Relaxed structures: F-43m GaSb(110) on F-43m BN(110)

1 cell of GaSb(110) on 3 of BN(110), with [1-10] along [1-1-2]; the film is strained by +2.4% and +2.4% in the plane and −1.1% along its normal. The learned potential PET-MAD placed the film on the substrate, for up to three pairs of terminations. DFT then relaxed up to 6 Å on each side of the interface, with the rest of the substrate held and the rest of the film rigid, and the same atoms of each slab alone.

The strained slab of F-43m GaSb(110) alone (11 Ga and 11 Sb atoms), relaxed in r2SCAN+rVV10:
22
Lattice="2.5531 3.6106 0 -5.1061 3.6106 0 0 0 35.84" pbc="T T F"
Sb -0.286 0.992 7.019
Ga -0.049 3.53 7.771
Ga -4.258 3.815 9.306
Sb -1.729 4.734 9.396
Sb -0.416 1.098 11.503
Ga -0.4 3.796 11.52
Ga -4.238 3.799 13.649
Sb -1.708 4.717 13.649
Sb -0.431 1.107 15.785
Ga -0.408 3.799 15.785
Ga -4.238 3.799 17.92
Sb -1.708 4.717 17.92
Sb -0.431 1.107 20.055
Ga -0.408 3.799 20.055
Ga -4.238 3.799 22.191
Sb -1.708 4.717 22.191
Sb -0.416 1.098 24.337
Ga -0.4 3.795 24.32
Sb -1.729 4.734 26.444
Ga -4.258 3.815 26.535
Ga -0.049 3.53 28.069
Sb -0.286 0.992 28.821
